Relaxed surfaces of Mo3Si4Ge2 (I4/mmm)

Miller indices refer to the conventional cell with roughly a = 3.2 Å, c = 23.8 Å. A slab's termination, or an adsorbate's site, needn't be the most stable one. Unless it was free, the lattice is the bulk crystal's, which may come from another functional.

A (001) slab (2 Ge, 3 Mo and 4 Si atoms), relaxed in r2SCAN:
9
Lattice="3.2396 0 0 0 3.2396 0 0 0 25.0163" pbc="T T F"
Ge 0 0 7.293
Mo 1.62 1.62 8.657
Si 0 0 9.896
Si 1.62 1.62 11.215
Mo 0 0 12.508
Si 1.62 1.62 13.801
Si 0 0 15.12
Mo 1.62 1.62 16.36
Ge 0 0 17.723
